Relaxed structures: Pm-3m TiTc(110) on Fddd TiSi2(010)

6 cells of TiTc(110) on 4 of TiSi2(010), with [1-10] along [001]; the film is strained by +3.1% and −2.6% in the plane and +0.6% along its normal. The learned potential PET-MAD placed the film on the substrate, for up to three pairs of terminations. DFT then relaxed up to 6 Å on each side of the interface, with the rest of the substrate held and the rest of the film rigid, and the same atoms of each slab alone.

The interface (48 Si, 36 Tc and 60 Ti atoms), relaxed in r2SCAN+rVV10:
144
Lattice="0 8.5082 0 -9.5545 0 0 0 0 38.4" pbc="T T F"
Si -5.982 2.115 7.239
Si -1.204 2.115 7.239
Si -8.37 6.37 7.239
Si -3.593 6.37 7.239
Ti -7.161 4.252 7.772
Ti -2.383 4.252 7.772
Ti -9.549 8.506 7.772
Ti -4.772 8.506 7.772
Si -8.36 2.13 8.514
Si -3.583 2.13 8.514
Si -5.972 6.384 8.514
Si -1.194 6.384 8.514
Si -7.164 0.001 8.918
Si -2.387 0.001 8.918
Si -9.553 4.255 8.918
Si -4.775 4.255 8.918
Ti -5.974 2.128 9.846
Ti -1.197 2.128 9.846
Ti -8.362 6.383 9.846
Ti -3.585 6.383 9.846
Si -4.778 0.001 10.529
Si -0.001 0.001 10.529
Si -7.167 4.255 10.529
Si -2.389 4.255 10.529
Si -8.364 2.126 11.086
Si -3.587 2.126 11.086
Si -5.975 6.38 11.086
Si -1.198 6.38 11.086
Ti -7.166 0.001 11.819
Ti -2.388 0.001 11.819
Ti -4.777 4.255 11.819
Ti 0 4.255 11.819
Si -5.971 2.127 12.544
Si -1.194 2.127 12.544
Si -8.36 6.381 12.544
Si -3.583 6.381 12.544
Si -4.777 0 13.165
Si 0 0 13.165
Si -7.166 4.254 13.165
Si -2.389 4.254 13.165
Ti -8.362 2.139 13.924
Ti -3.588 2.145 13.881
Ti -5.979 6.386 13.936
Ti -1.209 6.374 13.893
Si -2.398 0.017 14.553
Si -9.544 4.275 14.601
Si -4.797 4.255 14.629
Si -7.191 8.492 14.61
Si -5.933 2.143 15.215
Si -1.168 2.182 15.197
Si -3.618 6.375 15.209
Si -8.38 6.379 15.271
Ti -0.057 0.005 15.864
Ti -7.175 4.235 15.937
Ti -2.422 4.271 15.957
Ti -4.776 8.501 15.971
Si -3.579 2.113 16.54
Si -1.205 6.402 16.547
Si -8.046 1.789 16.581
Si -6.16 6.548 16.671
Si -2.265 8.458 17.15
Ti -5.734 2.327 17.911
Ti -1.373 2.268 17.86
Ti -8.454 6.373 17.932
Ti -3.671 6.371 17.868
Si -8.514 3.501 18.087
Si -3.528 3.885 18.342
Si -6.416 4.804 18.347
Si -1.01 4.816 18.262
Si -6.815 8.499 18.315
Si -0.14 0.1 18.44
Si -4.104 0.376 18.483
Tc -2.106 0.121 20.073
Tc -5.123 4.362 20.246
Tc -2.086 4.349 20.313
Tc -8.415 4.464 20.273
Ti -0.547 6.525 20.319
Tc -8.354 0.07 20.352
Tc -5.331 0.119 20.399
Ti -3.631 2.213 20.363
Ti -0.357 2.228 20.374
Ti -6.899 2.268 20.398
Ti -6.796 6.503 20.38
Ti -3.664 6.529 20.562
Ti -0.474 0.126 22.539
Tc -2.043 2.227 22.489
Tc -8.43 2.261 22.493
Tc -5.243 2.262 22.523
Ti -6.819 4.389 22.548
Ti -0.463 4.39 22.532
Tc -8.438 6.508 22.523
Tc -5.239 6.494 22.549
Tc -2.046 6.517 22.505
Ti -6.841 0.128 22.586
Ti -3.646 0.147 22.588
Ti -3.634 4.346 22.587
Tc -8.433 0.134 24.729
Tc -5.242 0.128 24.745
Tc -2.054 0.126 24.725
Ti -3.646 2.25 24.734
Ti -6.833 2.262 24.725
Ti -0.472 2.255 24.716
Tc -8.423 4.384 24.718
Tc -5.239 4.377 24.738
Tc -2.049 4.374 24.726
Ti -6.833 6.506 24.727
Ti -3.638 6.502 24.737
Ti -0.465 6.51 24.714
Ti -6.831 0.124 26.896
Ti -3.646 0.124 26.896
Ti -0.461 0.124 26.896
Tc -8.421 2.251 26.899
Tc -5.236 2.251 26.899
Tc -2.051 2.251 26.899
Ti -6.831 4.378 26.896
Ti -3.646 4.378 26.896
Ti -0.461 4.378 26.896
Tc -8.421 6.505 26.899
Tc -5.236 6.505 26.899
Tc -2.051 6.505 26.899
Tc -8.418 0.124 29.083
Tc -5.234 0.124 29.083
Tc -2.049 0.124 29.083
Ti -6.824 2.252 29.076
Ti -3.639 2.252 29.076
Ti -0.454 2.252 29.076
Tc -8.418 4.378 29.083
Tc -5.234 4.378 29.083
Tc -2.049 4.378 29.083
Ti -6.824 6.506 29.076
Ti -3.639 6.506 29.076
Ti -0.454 6.506 29.076
Ti -6.827 0.122 31.171
Ti -3.642 0.122 31.171
Ti -0.457 0.122 31.171
Tc -8.418 2.252 31.214
Tc -5.234 2.252 31.214
Tc -2.049 2.252 31.214
Ti -6.827 4.376 31.171
Ti -3.642 4.376 31.171
Ti -0.457 4.376 31.171
Tc -8.418 6.506 31.214
Tc -5.234 6.506 31.214
Tc -2.049 6.506 31.214

The strained slab of Pm-3m TiTc(110) alone (36 Tc and 36 Ti atoms), relaxed in r2SCAN+rVV10:
72
Lattice="0 8.5082 0 -9.5545 0 0 0 0 24" pbc="T T F"
Tc -8.453 0.143 6.557
Tc -5.268 0.143 6.557
Tc -2.083 0.143 6.557
Ti -6.861 2.27 6.64
Ti -3.676 2.269 6.64
Ti -0.491 2.269 6.64
Tc -8.453 4.397 6.557
Tc -5.268 4.397 6.557
Tc -2.083 4.397 6.557
Ti -6.861 6.524 6.64
Ti -3.676 6.523 6.64
Ti -0.491 6.523 6.64
Ti -6.861 0.143 8.738
Ti -3.676 0.143 8.738
Ti -0.491 0.143 8.738
Tc -8.453 2.27 8.726
Tc -5.269 2.27 8.726
Tc -2.084 2.27 8.726
Ti -6.861 4.397 8.738
Ti -3.676 4.397 8.738
Ti -0.491 4.397 8.738
Tc -8.453 6.524 8.726
Tc -5.269 6.524 8.726
Tc -2.084 6.524 8.726
Tc -8.454 0.143 10.912
Tc -5.269 0.143 10.912
Tc -2.084 0.142 10.912
Ti -6.861 2.27 10.936
Ti -3.676 2.27 10.936
Ti -0.492 2.27 10.936
Tc -8.454 4.397 10.912
Tc -5.269 4.397 10.912
Tc -2.084 4.397 10.912
Ti -6.861 6.524 10.936
Ti -3.676 6.524 10.936
Ti -0.492 6.524 10.936
Ti -6.862 0.143 13.093
Ti -3.678 0.143 13.093
Ti -0.493 0.143 13.093
Tc -8.453 2.27 13.096
Tc -5.268 2.27 13.096
Tc -2.083 2.27 13.096
Ti -6.862 4.397 13.093
Ti -3.678 4.397 13.093
Ti -0.493 4.397 13.093
Tc -8.453 6.524 13.096
Tc -5.268 6.524 13.096
Tc -2.083 6.524 13.096
Tc -8.45 0.143 15.28
Tc -5.265 0.143 15.28
Tc -2.08 0.143 15.28
Ti -6.855 2.27 15.273
Ti -3.67 2.27 15.273
Ti -0.485 2.27 15.273
Tc -8.45 4.397 15.28
Tc -5.265 4.397 15.28
Tc -2.08 4.397 15.28
Ti -6.855 6.524 15.273
Ti -3.67 6.524 15.273
Ti -0.485 6.524 15.273
Ti -6.858 0.14 17.368
Ti -3.673 0.14 17.368
Ti -0.489 0.14 17.368
Tc -8.45 2.271 17.411
Tc -5.265 2.271 17.411
Tc -2.08 2.271 17.411
Ti -6.858 4.394 17.368
Ti -3.673 4.394 17.368
Ti -0.489 4.394 17.368
Tc -8.45 6.525 17.411
Tc -5.265 6.525 17.411
Tc -2.08 6.525 17.411
